Relaxed surfaces of SrBaAg2O4 (P4/mmm)

Miller indices refer to the conventional cell with roughly a = 4.2 Å, c = 7.4 Å. A slab's termination, or an adsorbate's site, needn't be the most stable one. Unless it was free, the lattice is the bulk crystal's, which may come from another functional.

A (001) slab (8 Ag, 4 Ba, 16 O and 4 Sr atoms), relaxed in r2SCAN:
32
Lattice="5.9859 0 0 0 5.9859 0 0 0 29.8812" pbc="T T F"
Ba 0 0 8.258
Ag 2.993 0 9.777
O 1.417 1.417 9.786
O 4.569 1.417 9.786
Ag 0 2.993 9.777
O 1.417 4.569 9.786
O 4.569 4.569 9.786
Sr 2.993 2.993 11.161
Sr 0 0 11.584
Ag 2.993 0 13.033
Ag 0 2.993 13.033
O 1.501 1.501 13.077
O 4.485 1.501 13.077
O 1.501 4.485 13.077
O 4.485 4.485 13.077
Ba 2.993 2.993 14.832
Ba 0 0 15.049
Ag 2.993 0 16.849
O 1.492 1.492 16.804
O 4.494 1.492 16.804
Ag 0 2.993 16.849
O 1.492 4.494 16.804
O 4.494 4.494 16.804
Sr 2.993 2.993 18.297
Sr 0 0 18.72
Ag 2.993 0 20.105
O 1.576 1.576 20.095
O 4.41 1.576 20.095
Ag 0 2.993 20.105
O 1.576 4.41 20.095
O 4.41 4.41 20.095
Ba 2.993 2.993 21.623

A (001) slab (4 Ag, 2 Ba, 8 O and 2 Sr atoms), relaxed in r2SCAN with the first 8 atoms held:
16
Lattice="4.2326 0 0 0 4.2326 0 0 0 28.0176" pbc="T T F"
O 2.116 0 11.213
O 0 2.116 11.213
Ag 2.116 2.116 11.179
Ba 0 0 13.077
O 2.116 0 14.941
O 0 2.116 14.941
Ag 2.116 2.116 14.975
Sr 0 0 16.597
Ag 2.116 2.116 7.676
O 2.116 0 8.048
O 0 2.116 8.048
Sr 0 0 9.348
Ag 2.116 2.116 18.314
O 2.116 0 18.501
O 0 2.116 18.501
Ba 0 0 19.954

A (102) slab (8 Ag, 4 Ba, 16 O and 4 Sr atoms), relaxed in r2SCAN:
32
Lattice="4.2326 0 0 0 11.0105 0 0 0 26.7854" pbc="T T F"
O 2.116 1.085 8.469
Ba 0 2.158 9.246
Ag 2.116 5.038 9.331
Ag 2.116 10.313 9.281
O 0 5.116 9.401
Sr 0 7.597 9.392
O 0 10.213 9.452
O 2.116 8.421 10.195
O 2.116 3.444 11.002
Ag 2.116 7.122 11.876
O 0 7.182 11.901
Sr 0 4.448 11.987
O 0 1.774 12.139
Ba 0 9.993 12.076
Ag 2.116 1.786 12.181
O 2.116 11.002 13.318
O 2.116 5.758 13.467
O 0 3.976 14.646
Ag 2.116 3.964 14.605
Ba 0 6.767 14.709
Sr 0 1.302 14.798
O 0 9.579 14.884
Ag 2.116 9.639 14.909
O 2.116 2.306 15.784
O 2.116 8.339 16.59
O 0 6.547 17.333
O 0 0.634 17.384
Sr 0 9.164 17.393
Ag 2.116 0.712 17.455
Ba 0 3.592 17.539
Ag 2.116 6.447 17.504
O 2.116 4.665 18.316

A (103) slab (20 Ag, 10 Ba, 40 O and 10 Sr atoms), relaxed in r2SCAN:
80
Lattice="8.4653 0 0 0 14.5192 0 0 0 26.0624" pbc="T T F"
Ba 0 1.959 8.11
Ag 2.156 4.533 8.415
Ag 6.309 4.533 8.415
O 0 4.504 8.459
O 4.233 4.751 8.584
O 2.113 11.602 8.756
O 6.352 11.602 8.756
Sr 4.233 7.095 9.025
Sr 0 6.996 9.06
Ag 2.109 9.72 9.329
Ag 6.356 9.72 9.329
O 0 9.55 9.509
O 4.233 9.626 9.51
O 1.97 2.532 9.638
O 6.495 2.532 9.638
Ba 4.233 12.466 9.824
Ba 0 12.377 9.89
O 2.111 7.732 10.004
O 6.355 7.732 10.004
O 0 0.676 10.37
Ag 2.117 0.71 10.571
Ag 6.348 0.71 10.571
O 4.233 0.712 10.665
Sr 4.233 3.24 10.661
Sr 0 3.44 11.073
Ag 2.127 6.025 11.348
Ag 6.338 6.025 11.348
O 0 6.061 11.375
O 4.233 6.165 11.43
O 2.102 13.461 11.653
O 6.363 13.461 11.653
Ba 4.233 8.833 12.019
Ba 0 8.861 12.115
O 2.09 4.256 12.529
O 6.375 4.256 12.529
O 0 11.539 12.59
Ag 2.109 11.591 12.609
O 4.233 11.585 12.632
Ag 6.356 11.591 12.609
Sr 0 14.225 13.03
Sr 4.233 14.239 13.032
O 0 2.359 13.431
Ag 2.123 2.353 13.453
O 4.233 2.405 13.473
Ag 6.342 2.353 13.453
O 2.142 9.688 13.533
O 6.323 9.688 13.533
Ba 4.233 5.083 13.948
Ba 0 5.111 14.043
O 2.13 0.483 14.409
O 6.335 0.483 14.409
O 0 7.779 14.633
Ag 2.106 7.919 14.715
O 4.233 7.883 14.687
Ag 6.36 7.919 14.715
Sr 4.233 10.504 14.989
Sr 0 10.704 15.401
O 0 13.232 15.397
Ag 2.115 13.234 15.491
Ag 6.35 13.234 15.491
O 4.233 13.268 15.692
O 2.122 6.212 16.058
O 6.343 6.212 16.058
Ba 0 1.478 16.239
Ba 4.233 1.567 16.172
O 2.263 11.412 16.425
O 6.203 11.412 16.425
O 0 4.318 16.553
O 4.233 4.394 16.553
Ag 2.123 4.224 16.733
Ag 6.342 4.224 16.733
Sr 0 6.849 17.037
Sr 4.233 6.948 17.002
O 2.12 2.342 17.307
O 6.346 2.342 17.307
O 0 9.193 17.478
Ag 2.076 9.411 17.648
O 4.233 9.44 17.603
Ag 6.389 9.411 17.648
Ba 4.233 11.985 17.952
